Relaxed structures from a DFT study of interstitial C inside the layer in free-standing monolayer 1T-SnS2

They can include metastable forms and reference structures, such as a clean host or a free molecule. Learned potentials proposed many of the starting structures, and made any amorphous part.

A slab (CS72Sn36, charge -1, net moment 3 μB), relaxed in r2SCAN+rVV10:
109
Lattice="21.931 0 0 -10.9655 18.9928 0 0 0 19" pbc="T T F"
S 2.037 1.174 7.766
S 19.907 1.175 7.765
S 10.972 16.651 7.764
S 5.534 1.065 8.164
S 16.409 1.065 8.162
S 0.006 4.23 8.157
S 7.339 4.236 8.221
S 10.971 4.214 8.247
S 14.604 4.236 8.219
S 3.689 4.258 8.165
S 18.253 4.259 8.164
S 9.136 7.392 8.247
S 12.806 7.392 8.247
S 10.972 10.527 8.219
S 9.128 13.676 8.162
S 12.815 13.676 8.163
S -7.299 16.881 8.156
S 7.31 16.881 8.153
Sn 0.006 0.002 8.258
S 9.159 1.055 8.253
S 12.783 1.055 8.251
S -1.814 7.395 8.265
S 1.825 7.395 8.264
S 5.494 7.402 8.254
S 16.449 7.403 8.254
S 0.005 10.547 8.296
S 7.306 10.54 8.252
S 14.637 10.541 8.254
S -3.643 10.557 8.289
S 3.654 10.557 8.287
S -5.466 13.722 8.263
S -1.828 13.721 8.295
S 1.838 13.721 8.293
S 5.478 13.722 8.26
S -3.648 16.874 8.263
S 0.005 16.877 8.286
S 3.658 16.873 8.26
Sn 3.677 0.021 9.556
Sn 18.265 0.021 9.557
Sn 1.858 3.172 9.559
Sn 5.505 3.177 9.642
Sn 16.437 3.177 9.64
Sn 20.084 3.171 9.556
Sn 10.971 12.644 9.64
Sn 9.152 15.806 9.555
Sn 12.79 15.806 9.557
Sn 7.319 0.004 9.711
Sn 10.971 0.003 9.74
Sn 14.623 0.005 9.707
Sn 9.148 3.167 9.714
Sn 12.795 3.167 9.712
Sn -3.653 6.334 9.711
Sn 0.005 6.331 9.719
Sn 3.664 6.334 9.711
Sn 7.318 6.336 9.714
Sn 10.971 6.333 9.719
Sn 14.625 6.336 9.714
Sn -5.478 9.498 9.743
Sn 5.489 9.498 9.741
Sn 9.142 9.495 9.713
Sn 12.801 9.495 9.714
Sn -7.306 12.66 9.71
Sn 7.317 12.66 9.707
Sn -5.479 15.83 9.717
Sn 5.49 15.83 9.713
Sn -1.821 9.497 9.76
Sn 1.832 9.497 9.759
Sn -3.65 12.665 9.759
Sn 0.005 12.664 9.771
Sn 3.661 12.665 9.756
Sn -1.823 15.829 9.758
Sn 1.834 15.829 9.755
C 0.006 0.002 10.419
S 0.005 1.741 11.005
S 3.63 2.093 11.048
S 18.313 2.095 11.047
S 10.97 14.81 11.046
S -9.452 18.125 11.004
S 9.466 18.124 11.004
S -1.795 5.185 11.142
S 1.806 5.187 11.143
S -7.37 14.843 11.142
S 7.381 14.844 11.139
S -5.571 17.961 11.142
S 5.579 17.961 11.139
S 7.286 2.124 11.16
S 10.972 2.12 11.195
S 14.656 2.123 11.157
S 5.484 5.246 11.16
S 16.458 5.245 11.159
S 9.132 5.271 11.185
S 12.811 5.27 11.185
S -3.649 8.425 11.213
S 0.006 8.413 11.217
S 3.66 8.426 11.211
S 7.324 8.439 11.196
S 14.619 8.439 11.197
S 10.971 8.457 11.185
S -5.492 11.619 11.212
S -1.837 11.6 11.236
S 1.849 11.601 11.234
S 5.503 11.619 11.209
S 9.169 11.629 11.157
S 12.773 11.629 11.159
S -3.675 14.789 11.216
S 0.006 14.792 11.234
S 3.687 14.789 11.213
S -1.837 17.947 11.211
S 1.849 17.947 11.208

A slab (CS72Sn36, charge -1, net moment 1 μB), relaxed in HSE06:
109
Lattice="21.9573 0 0 -10.9787 19.0156 0 0 0 19" pbc="T T F"
S 6.869 17.069 7.564
S 20.07 0.074 7.941
S 0.074 4.241 7.933
S 5.45 13.722 7.89
S 3.691 4.219 7.995
S 7.334 4.232 8.04
S 18.159 4.217 8.039
S -1.859 7.374 8.006
S 1.836 7.403 7.968
S 5.504 7.411 7.984
S 9.162 7.416 8.035
S -0.027 10.554 8.005
S 3.644 10.563 7.953
S 7.342 10.602 7.962
S 1.773 13.737 7.987
S 9.195 13.879 8.036
S 3.512 16.963 8.011
S 1.821 0.992 8.074
S 5.504 1.037 8.066
S 9.141 1.061 8.083
S 12.776 1.083 8.103
S 10.972 4.239 8.094
S 14.603 4.211 8.13
S 12.807 7.405 8.094
S 16.44 7.384 8.082
S -3.676 10.551 8.073
S 11 10.605 8.054
S 14.653 10.553 8.104
S -5.478 13.719 8.13
S -1.854 13.729 8.071
S 12.885 13.722 8.131
S -7.243 16.864 8.143
S -3.648 16.891 8.101
S -0.052 16.91 8.067
S 11.268 16.853 8.155
S 16.527 0.989 8.304
C 8.076 17.763 8.626
Sn 5.437 15.872 9.275
Sn 20.121 3.135 9.423
Sn 1.836 3.154 9.423
Sn 0.008 6.309 9.402
Sn 3.663 6.347 9.427
Sn 1.829 9.501 9.426
Sn 5.497 9.55 9.407
Sn 3.648 12.685 9.381
Sn 7.337 12.771 9.358
Sn 7.326 0.003 9.539
Sn 10.963 0.007 9.537
Sn 5.493 3.18 9.48
Sn 9.139 3.188 9.525
Sn 18.283 6.292 9.483
Sn 7.316 6.368 9.464
Sn 10.965 6.363 9.526
Sn -1.831 9.473 9.473
Sn 12.801 9.523 9.538
Sn 16.469 9.477 9.543
Sn 9.143 9.558 9.457
Sn -3.652 12.654 9.542
Sn -0.005 12.66 9.467
Sn 10.972 12.74 9.497
Sn -1.829 15.844 9.538
Sn 1.795 15.846 9.479
Sn -7.293 19.007 9.539
Sn 14.607 0.025 9.55
Sn 16.439 3.111 9.588
Sn 12.784 3.18 9.578
Sn 14.627 6.322 9.555
Sn 14.654 12.646 9.581
Sn -5.45 15.843 9.584
Sn 9.256 16.048 9.593
Sn -9.061 15.812 9.66
Sn -10.918 18.937 9.65
Sn 7.299 18.889 10.324
S 5.508 11.677 10.823
S 3.678 14.775 10.826
S 7.258 14.917 10.77
S 0.077 2.1 10.922
S 3.676 2.148 10.927
S -1.805 5.244 10.873
S 1.842 5.291 10.869
S 5.484 5.32 10.905
S -3.638 8.406 10.949
S 0.016 8.416 10.881
S 3.674 8.474 10.866
S 7.303 8.5 10.889
S -1.806 11.585 10.946
S 1.847 11.609 10.875
S 9.105 11.683 10.887
S 7.31 2.141 10.964
S 10.936 2.127 10.999
S 9.118 5.321 10.956
S 12.772 5.312 11.009
S 16.468 5.267 10.993
S 14.628 8.442 10.996
S 10.941 8.49 10.955
S -5.465 11.583 11.01
S 12.786 11.62 10.993
S -3.627 14.769 11.012
S 0.009 14.764 10.951
S 10.975 14.783 11.031
S -5.446 17.978 11.014
S -1.829 17.963 10.994
S 1.793 17.951 10.974
S 14.568 2.112 11.057
S -7.255 14.749 11.07
S 5.275 17.756 11.108
S -9.025 17.966 11.075
S 18.288 2.156 11.174
S 9.429 18.016 11.436

A slab (CS72Sn36, charge -2), relaxed in r2SCAN+rVV10:
109
Lattice="21.931 0 0 -10.9655 18.9928 0 0 0 19" pbc="T T F"
S 6.87 16.967 7.558
S 0.211 4.304 7.793
S 17.998 4.289 7.888
S -1.852 7.382 7.915
S 1.857 7.413 7.934
S 5.444 13.69 7.907
S 9.093 18.978 7.873
S 1.823 0.969 8.04
S 5.502 1.02 8.046
S 3.711 4.207 7.975
S 7.335 4.223 8.031
S 5.506 7.397 7.982
S 9.15 7.4 8.037
S 16.401 7.401 8.032
S -3.676 10.55 8.031
S -0.019 10.549 7.971
S 3.65 10.552 7.951
S 7.333 10.582 7.976
S -1.852 13.708 8.045
S 1.777 13.71 7.978
S -0.051 16.876 8.043
S 3.518 16.918 8.002
S 9.131 1.051 8.06
S 12.763 1.061 8.07
S 10.95 4.228 8.075
S 14.567 4.192 8.093
S 12.783 7.392 8.075
S 10.983 10.589 8.061
S 14.622 10.552 8.086
S -5.479 13.698 8.114
S 12.861 13.701 8.142
S 9.179 13.841 8.058
S -7.242 16.834 8.14
S -3.646 16.862 8.081
S 16.517 0.964 8.248
S 11.254 16.826 8.178
C 8.059 17.705 8.602
Sn 20.096 3.035 9.131
Sn 0.001 6.273 9.331
Sn 5.425 15.829 9.317
Sn 1.817 3.148 9.396
Sn 3.651 6.326 9.424
Sn 18.27 6.261 9.399
Sn -1.829 9.442 9.429
Sn 1.825 9.473 9.421
Sn 5.487 9.524 9.431
Sn 3.642 12.652 9.403
Sn 7.329 12.74 9.397
Sn 14.599 0.019 9.533
Sn 16.454 3.112 9.545
Sn 5.485 3.169 9.481
Sn 9.132 3.175 9.523
Sn 7.306 6.349 9.481
Sn 10.959 6.343 9.532
Sn 14.622 6.303 9.53
Sn 9.134 9.535 9.483
Sn 12.79 9.502 9.544
Sn 16.45 9.456 9.522
Sn -3.648 12.627 9.527
Sn -0.007 12.632 9.459
Sn 10.957 12.716 9.53
Sn -1.829 15.815 9.528
Sn 1.792 15.817 9.481
Sn -7.293 18.986 9.538
Sn -3.652 18.989 9.532
Sn -0.011 18.99 9.523
Sn 12.778 3.167 9.564
Sn 14.634 12.623 9.588
Sn -5.448 15.819 9.586
Sn 9.243 16.017 9.648
Sn -9.053 15.789 9.693
Sn -10.902 18.932 9.671
Sn 7.276 18.907 10.269
S -1.804 5.165 10.73
S 7.238 14.867 10.832
S 0.107 2.098 10.915
S 3.673 2.143 10.93
S 1.831 5.286 10.859
S 5.48 5.311 10.929
S -3.623 8.368 10.913
S 0.001 8.377 10.856
S 3.669 8.448 10.891
S 7.297 8.474 10.927
S -1.806 11.553 10.94
S 1.834 11.579 10.895
S 5.497 11.647 10.869
S 9.096 11.651 10.937
S 3.658 14.739 10.866
S 7.311 2.126 10.977
S 10.931 2.112 11.002
S 14.567 2.101 11.04
S 9.114 5.301 10.98
S 12.767 5.301 11.016
S 16.457 5.271 10.968
S 14.611 8.42 11.001
S 10.935 8.464 10.984
S -5.452 11.555 11.016
S 12.776 11.594 11.026
S -3.62 14.738 11.019
S 0.003 14.732 10.961
S -1.824 17.931 10.998
S 1.792 17.924 10.979
S -5.436 17.952 11.028
S -7.235 14.713 11.1
S 10.966 14.742 11.091
S 5.271 17.733 11.104
S -9.008 17.94 11.106
S 18.238 2.169 11.154
S 9.391 18.013 11.442

A slab (CS72Sn36, charge -2, net moment 2 μB), relaxed in r2SCAN+rVV10:
109
Lattice="21.931 0 0 -10.9655 18.9928 0 0 0 19" pbc="T T F"
S 6.871 17.042 7.551
S 20.041 0.109 7.945
S 0.064 4.21 7.924
S 1.825 7.385 7.942
S 3.641 10.545 7.923
S 7.339 10.582 7.937
S 5.443 13.716 7.871
S 5.492 1.04 8.049
S 3.687 4.197 7.977
S 7.328 4.22 8.016
S 18.154 4.185 8.033
S -1.847 7.358 7.982
S 5.51 7.405 7.955
S 9.149 7.415 8.006
S -3.669 10.532 8.044
S -0.023 10.523 7.972
S 10.989 10.597 8.032
S -1.859 13.719 8.04
S 1.783 13.725 7.958
S 9.193 13.88 8.025
S -0.048 16.883 8.04
S 3.52 16.937 7.998
S 1.823 0.99 8.072
S 9.142 1.066 8.056
S 12.771 1.082 8.086
S 10.967 4.219 8.069
S 14.6 4.192 8.116
S 12.805 7.4 8.065
S 16.422 7.371 8.058
S 14.639 10.532 8.077
S -5.465 13.709 8.107
S 12.864 13.719 8.118
S -7.239 16.841 8.137
S -3.644 16.857 8.079
S 11.248 16.835 8.162
S 16.532 0.983 8.309
C 8.067 17.748 8.612
Sn 5.423 15.843 9.289
Sn 1.841 3.149 9.434
Sn 20.1 3.112 9.435
Sn 0.008 6.292 9.4
Sn 3.664 6.336 9.42
Sn 1.827 9.482 9.412
Sn 5.493 9.535 9.396
Sn 9.136 9.544 9.449
Sn 3.641 12.661 9.372
Sn 7.332 12.752 9.356
Sn 7.322 -0.001 9.535
Sn 10.951 0.002 9.53
Sn 5.492 3.173 9.479
Sn 9.133 3.181 9.516
Sn 14.613 6.312 9.548
Sn 18.269 6.28 9.482
Sn 7.312 6.357 9.455
Sn 10.956 6.353 9.516
Sn -1.825 9.456 9.463
Sn 12.79 9.511 9.528
Sn 16.454 9.462 9.533
Sn -3.643 12.633 9.532
Sn -0.005 12.638 9.454
Sn 10.963 12.725 9.5
Sn -1.825 15.819 9.528
Sn 1.79 15.82 9.472
Sn 14.586 0.019 9.563
Sn 16.425 3.11 9.606
Sn 12.772 3.173 9.576
Sn -7.288 12.628 9.578
Sn -5.439 15.819 9.586
Sn 9.245 16.028 9.615
Sn -7.274 18.983 9.551
Sn -9.043 15.789 9.672
Sn -10.89 18.917 9.674
Sn 7.272 18.884 10.309
S 5.492 11.654 10.834
S 3.669 14.747 10.842
S 7.249 14.904 10.798
S -1.793 5.219 10.89
S 1.836 5.278 10.886
S 5.488 5.305 10.917
S 0.019 8.401 10.889
S 3.671 8.471 10.872
S 7.297 8.488 10.896
S 1.853 11.579 10.881
S 9.102 11.66 10.902
S 0.078 2.104 10.956
S 3.678 2.147 10.952
S 7.307 2.145 10.977
S 10.928 2.122 11.009
S 9.105 5.303 10.965
S 12.769 5.296 11.021
S 16.447 5.261 11.014
S -3.629 8.402 10.96
S 14.614 8.432 11.003
S 10.931 8.489 10.964
S -5.443 11.553 11.021
S -1.809 11.555 10.954
S 12.767 11.598 11.006
S -3.615 14.745 11.023
S 0.008 14.748 10.959
S -5.439 17.944 11.036
S -1.816 17.925 11.005
S 1.779 17.911 10.992
S 14.553 2.112 11.082
S -7.236 14.732 11.093
S 10.971 14.76 11.06
S 5.27 17.726 11.131
S -9.004 17.934 11.109
S 18.277 2.167 11.207
S 9.404 17.992 11.449

A slab (CS72Sn36, charge -2), relaxed in HSE06:
109
Lattice="21.9573 0 0 -10.9787 19.0156 0 0 0 19" pbc="T T F"
S 6.873 16.98 7.571
S 0.262 4.343 7.766
S 17.976 4.329 7.857
S -1.854 7.415 7.92
S 5.451 13.701 7.939
S 9.119 18.946 7.859
S 1.846 0.971 8.047
S 3.74 4.219 7.998
S 1.876 7.446 7.952
S 5.522 7.416 8.022
S -0.017 10.576 8.008
S 3.659 10.573 7.991
S 7.347 10.595 8.023
S 1.778 13.732 8.021
S 3.512 16.937 8.021
S 5.522 1.027 8.088
S 9.141 1.058 8.111
S 12.762 1.071 8.095
S 7.35 4.235 8.077
S 10.956 4.242 8.119
S 14.559 4.213 8.107
S 9.163 7.417 8.089
S 12.792 7.415 8.122
S 16.405 7.438 8.057
S -3.684 10.577 8.077
S 10.999 10.603 8.116
S 14.638 10.574 8.143
S -1.855 13.735 8.101
S 9.198 13.852 8.095
S -3.645 16.886 8.14
S -0.055 16.901 8.092
S 16.515 0.973 8.228
S -5.483 13.723 8.176
S 12.882 13.717 8.195
S 11.286 16.842 8.204
S -7.236 16.854 8.185
C 8.073 17.706 8.614
Sn 20.121 3.047 9.049
Sn 0.005 6.287 9.309
Sn 5.437 15.858 9.313
Sn 1.82 3.158 9.376
Sn 3.657 6.34 9.434
Sn 18.288 6.273 9.377
Sn -1.831 9.459 9.442
Sn 1.829 9.493 9.439
Sn 3.649 12.676 9.427
Sn 7.339 12.762 9.42
Sn 14.619 0.029 9.521
Sn 16.473 3.119 9.507
Sn 5.496 3.18 9.504
Sn 14.64 6.316 9.544
Sn 7.317 6.363 9.514
Sn 5.495 9.542 9.459
Sn 9.146 9.552 9.521
Sn -0.006 12.654 9.49
Sn 1.798 15.845 9.503
Sn 3.679 0.001 9.553
Sn 7.326 0.003 9.571
Sn 10.97 0.005 9.553
Sn 9.145 3.186 9.558
Sn 12.793 3.178 9.577
Sn 10.973 6.357 9.567
Sn 12.807 9.518 9.587
Sn 16.47 9.473 9.553
Sn -3.65 12.649 9.57
Sn 14.652 12.645 9.634
Sn 10.972 12.737 9.563
Sn -5.451 15.847 9.63
Sn -1.828 15.842 9.572
Sn -9.061 15.818 9.724
Sn 9.256 16.042 9.651
Sn -10.918 18.961 9.655
Sn 7.301 18.922 10.257
S -1.807 5.176 10.673
S 1.829 5.295 10.836
S 0.003 8.386 10.842
S 7.246 14.897 10.825
S 0.11 2.109 10.87
S 3.675 2.158 10.921
S 5.483 5.323 10.936
S 16.483 5.271 10.941
S -3.624 8.374 10.904
S 3.671 8.463 10.894
S 7.304 8.492 10.945
S 1.84 11.596 10.904
S 5.505 11.666 10.879
S 3.67 14.771 10.864
S 7.319 2.14 10.995
S 10.952 2.124 11.015
S 14.594 2.113 11.013
S 9.126 5.315 11.001
S 12.787 5.309 11.023
S 14.634 8.43 11.017
S 10.948 8.48 11.008
S -5.457 11.571 11.042
S -1.804 11.566 10.954
S 9.107 11.672 10.954
S -3.622 14.764 11.049
S 0.012 14.759 10.979
S -5.444 17.984 11.047
S -1.82 17.963 11.022
S 1.808 17.957 10.978
S 18.251 2.166 11.097
S 12.789 11.613 11.053
S -7.249 14.745 11.124
S 10.971 14.776 11.098
S 5.288 17.768 11.079
S -9.022 17.977 11.102
S 9.407 18.053 11.429

A slab (CS72Sn36), relaxed in r2SCAN+rVV10:
109
Lattice="21.931 0 0 -10.9655 18.9928 0 0 0 19" pbc="T T F"
S 1.99 1.148 7.331
S 20.103 1.035 7.509
S 5.544 1.069 7.497
S -0.002 4.229 7.51
S 7.346 4.241 7.537
S 3.699 4.266 7.496
S 1.828 7.39 7.545
S -7.305 16.875 7.514
S -3.652 16.88 7.546
S 10.944 16.895 7.516
S 12.806 1.048 7.587
S 16.469 1.019 7.614
S 9.165 1.059 7.553
S 10.988 4.226 7.574
S 14.636 4.203 7.594
S 18.268 4.205 7.561
S -1.841 7.38 7.556
S 5.5 7.408 7.553
S 9.154 7.403 7.575
S 12.8 7.391 7.586
S 16.445 7.378 7.579
S -3.67 10.543 7.572
S -0.016 10.541 7.565
S 3.64 10.541 7.57
S 7.311 10.567 7.589
S 10.958 10.575 7.597
S 14.611 10.554 7.581
S -5.495 13.709 7.559
S -1.845 13.707 7.565
S 1.8 13.7 7.572
S 5.45 13.686 7.585
S 12.775 13.719 7.564
S 9.118 13.75 7.616
S 7.217 16.827 7.55
S -0.016 16.874 7.57
S 3.612 16.868 7.584
Sn 0.197 0.115 8.631
Sn 3.72 0.011 8.933
Sn 1.871 3.215 8.929
Sn 7.335 0.004 9.003
Sn 20.105 3.147 8.99
Sn 5.516 3.184 8.973
Sn 9.158 3.171 9.022
Sn 0.001 6.329 9.001
Sn 3.671 6.349 9.002
Sn 7.326 6.345 9.023
Sn 10.975 6.336 9.044
Sn 18.278 6.315 9.032
Sn -1.837 9.487 9.031
Sn 1.817 9.49 9.028
Sn 5.477 9.5 9.04
Sn 16.441 9.492 9.044
Sn 3.629 12.647 9.045
Sn -3.668 12.657 9.032
Sn -0.018 12.651 9.034
Sn 14.608 12.672 9.036
Sn -5.484 15.829 9.004
Sn -1.838 15.821 9.028
Sn 1.802 15.812 9.045
Sn 5.441 15.804 9.044
Sn 12.776 15.839 8.995
Sn 0.001 18.985 9.039
Sn 16.466 3.132 9.068
Sn 12.806 3.158 9.052
Sn 14.626 6.321 9.05
Sn 9.138 9.511 9.055
Sn 12.788 9.506 9.052
Sn 7.279 12.662 9.072
Sn 10.947 12.693 9.072
Sn 9.054 15.843 9.085
Sn 7.288 18.914 9.085
Sn 3.641 18.965 9.069
S 0.056 2.022 10.338
C 8.822 17.751 10.262
S -9.186 18.033 10.34
S 3.668 2.119 10.396
S 7.311 2.117 10.464
S 10.963 2.109 10.504
S 14.623 2.096 10.527
S 18.331 2.111 10.509
S -1.8 5.247 10.472
S 1.841 5.257 10.452
S 5.489 5.273 10.464
S 9.14 5.277 10.495
S 12.797 5.273 10.515
S 16.464 5.262 10.51
S -3.654 8.427 10.501
S -0.004 8.421 10.487
S 3.645 8.424 10.493
S 7.308 8.439 10.505
S 10.966 8.445 10.516
S 14.621 8.44 10.513
S -5.494 11.614 10.503
S -1.844 11.596 10.5
S 1.802 11.586 10.504
S 5.453 11.578 10.521
S 9.126 11.615 10.53
S 12.79 11.625 10.513
S 3.612 14.747 10.512
S -7.321 14.811 10.475
S -3.674 14.778 10.489
S -0.031 14.76 10.505
S 10.993 14.818 10.512
S -1.846 17.938 10.493
S 1.79 17.926 10.52
S 5.399 17.884 10.549
S -5.49 17.959 10.454
S 7.22 14.725 10.552
S 9.451 18.109 11.669

A slab (CS72Sn36), relaxed in HSE06:
109
Lattice="21.9573 0 0 -10.9787 19.0156 0 0 0 19" pbc="T T F"
S 2.003 1.156 7.336
S 20.132 1.03 7.531
S 5.552 1.072 7.508
S 0.001 4.233 7.52
S 7.353 4.245 7.544
S 3.705 4.272 7.508
S 1.83 7.395 7.549
S -7.313 16.899 7.522
S -3.659 16.902 7.549
S 10.956 16.92 7.535
S 16.499 1.017 7.625
S 9.174 1.061 7.554
S 12.825 1.05 7.581
S 11.001 4.23 7.571
S 14.66 4.206 7.592
S 18.294 4.207 7.568
S -1.842 7.386 7.559
S 5.507 7.414 7.555
S 9.164 7.412 7.572
S 12.816 7.4 7.579
S 16.467 7.386 7.576
S -3.675 10.555 7.569
S -0.018 10.551 7.56
S 3.644 10.551 7.563
S 7.322 10.581 7.583
S 10.972 10.593 7.595
S 14.63 10.568 7.578
S -5.503 13.726 7.56
S -1.85 13.723 7.56
S 1.8 13.716 7.561
S 5.455 13.702 7.577
S 12.79 13.74 7.571
S 9.131 13.778 7.627
S 7.224 16.846 7.562
S -0.019 16.895 7.562
S 3.616 16.888 7.575
Sn 0.211 0.122 8.62
Sn 3.731 0.011 8.928
Sn 1.875 3.224 8.927
Sn 7.346 0.004 8.995
Sn 20.132 3.147 8.986
Sn 5.524 3.189 8.971
Sn 9.171 3.176 9.01
Sn 12.824 3.163 9.033
Sn 0 6.336 8.991
Sn 10.99 6.345 9.023
Sn 14.646 6.329 9.028
Sn 18.301 6.321 9.02
Sn 3.676 6.359 8.995
Sn 7.337 6.354 9.01
Sn -1.84 9.499 9.014
Sn 1.819 9.501 9.008
Sn 5.485 9.513 9.019
Sn 9.151 9.524 9.035
Sn 12.804 9.519 9.03
Sn 16.461 9.503 9.026
Sn -3.672 12.672 9.015
Sn -0.018 12.666 9.009
Sn 3.633 12.661 9.018
Sn 14.625 12.688 9.022
Sn -5.491 15.847 8.992
Sn -1.84 15.84 9.008
Sn 1.803 15.831 9.017
Sn 5.444 15.82 9.027
Sn 12.791 15.861 8.99
Sn 0.003 19.009 9.017
Sn 3.644 18.987 9.049
Sn 16.489 3.135 9.058
Sn 7.286 12.677 9.052
Sn 10.96 12.711 9.061
Sn 9.059 15.863 9.096
Sn 7.292 18.929 9.094
S 0.065 2.03 10.315
C 8.814 17.765 10.262
S -9.187 18.057 10.316
S 3.674 2.121 10.376
S 7.325 2.121 10.441
S -1.801 5.255 10.447
S 1.845 5.269 10.431
S 5.5 5.283 10.441
S -7.328 14.828 10.449
S -5.492 17.978 10.431
S 10.98 2.112 10.469
S 14.638 2.098 10.494
S 18.349 2.114 10.49
S 9.157 5.286 10.464
S 12.815 5.282 10.478
S 16.482 5.272 10.48
S -3.658 8.439 10.469
S -0.003 8.434 10.456
S 3.652 8.439 10.461
S 7.319 8.452 10.471
S 10.982 8.456 10.479
S 14.639 8.451 10.476
S -5.499 11.627 10.47
S -1.844 11.612 10.464
S 1.805 11.601 10.465
S 5.457 11.59 10.483
S 9.136 11.627 10.496
S 12.807 11.636 10.482
S 7.217 14.73 10.526
S -3.675 14.795 10.457
S -0.029 14.778 10.464
S 3.61 14.761 10.472
S 11.005 14.833 10.493
S 1.788 17.946 10.481
S 5.387 17.901 10.524
S -1.843 17.959 10.46
S 9.444 18.128 11.664

A slab (CS72Sn36, charge +1, net moment 1 μB), relaxed in HSE06:
109
Lattice="21.9573 0 0 -10.9787 19.0156 0 0 0 19" pbc="T T F"
S 6.818 17.032 7.598
S 19.987 0.027 7.965
S 5.446 13.69 8.008
S 5.491 7.389 8.128
S 3.638 10.541 8.098
S 7.341 10.565 8.078
S 1.784 13.74 8.133
S 9.188 13.85 8.138
S 1.772 1.025 8.216
S 5.48 1.046 8.21
S 9.15 1.061 8.223
S 3.645 4.218 8.161
S 7.324 4.22 8.177
S 10.999 4.225 8.23
S 1.809 7.378 8.165
S 9.169 7.393 8.159
S 12.831 7.386 8.229
S -3.664 10.546 8.245
S -0.028 10.547 8.183
S 14.666 10.542 8.239
S 11.006 10.583 8.17
S -1.85 13.735 8.217
S 12.879 13.715 8.244
S 11.208 16.804 8.239
S -3.654 16.901 8.238
S -0.035 16.921 8.21
S 3.54 16.972 8.15
S 12.823 1.084 8.259
S -0.098 4.195 8.293
S 14.676 4.201 8.301
S -1.853 7.358 8.277
S 16.487 7.352 8.274
S -5.48 13.725 8.262
S -7.268 16.875 8.266
S 18.368 4.127 8.407
S 16.601 1.002 8.497
C 8.08 17.657 8.55
Sn 5.407 15.805 9.404
Sn 5.502 9.528 9.545
Sn 3.643 12.664 9.522
Sn 7.337 12.714 9.463
Sn 1.84 3.164 9.614
Sn 5.492 3.175 9.628
Sn 3.674 6.349 9.599
Sn 7.323 6.353 9.597
Sn 1.839 9.521 9.598
Sn 9.151 9.529 9.578
Sn -0.004 12.676 9.623
Sn 10.984 12.702 9.615
Sn 1.791 15.841 9.622
Sn 7.326 0.003 9.68
Sn 10.967 0.006 9.685
Sn 14.608 0.006 9.719
Sn 9.143 3.18 9.66
Sn 12.792 3.176 9.726
Sn 14.626 6.337 9.719
Sn 0.037 6.389 9.681
Sn 10.971 6.351 9.654
Sn -5.49 9.506 9.708
Sn -1.827 9.52 9.684
Sn 12.806 9.514 9.666
Sn -7.3 12.648 9.71
Sn -3.653 12.674 9.692
Sn -5.453 15.844 9.715
Sn -1.831 15.85 9.68
Sn 9.243 15.961 9.675
Sn 11.029 18.887 9.687
Sn -7.294 18.998 9.677
Sn 16.436 3.147 9.811
Sn -3.679 6.374 9.767
Sn -9.06 15.792 9.761
Sn -1.811 3.394 9.998
Sn 7.29 18.936 10.275
S 7.273 14.912 10.865
S 3.679 8.473 11.027
S 7.31 8.484 11.02
S 1.857 11.63 11.036
S 5.516 11.67 10.952
S 9.108 11.67 11
S 3.686 14.773 10.971
S -0.032 2.056 11.066
S 3.643 2.127 11.084
S 7.303 2.133 11.104
S 10.954 2.118 11.142
S 1.842 5.278 11.08
S 5.484 5.3 11.055
S 9.128 5.306 11.088
S 0.037 8.483 11.111
S 10.951 8.476 11.082
S 14.633 8.45 11.147
S -1.805 11.625 11.122
S 12.787 11.618 11.118
S 0.014 14.777 11.099
S 10.969 14.779 11.132
S 1.813 17.938 11.127
S -5.466 17.975 11.149
S -1.827 17.964 11.137
S 14.604 2.094 11.226
S 12.79 5.296 11.152
S 16.477 5.279 11.209
S -3.653 8.478 11.176
S -5.474 11.61 11.161
S -7.271 14.761 11.194
S -3.633 14.785 11.154
S 5.372 17.761 11.199
S -9.088 17.969 11.171
S 18.367 2.147 11.348
S -1.798 5.434 11.311
S 9.362 17.981 11.402
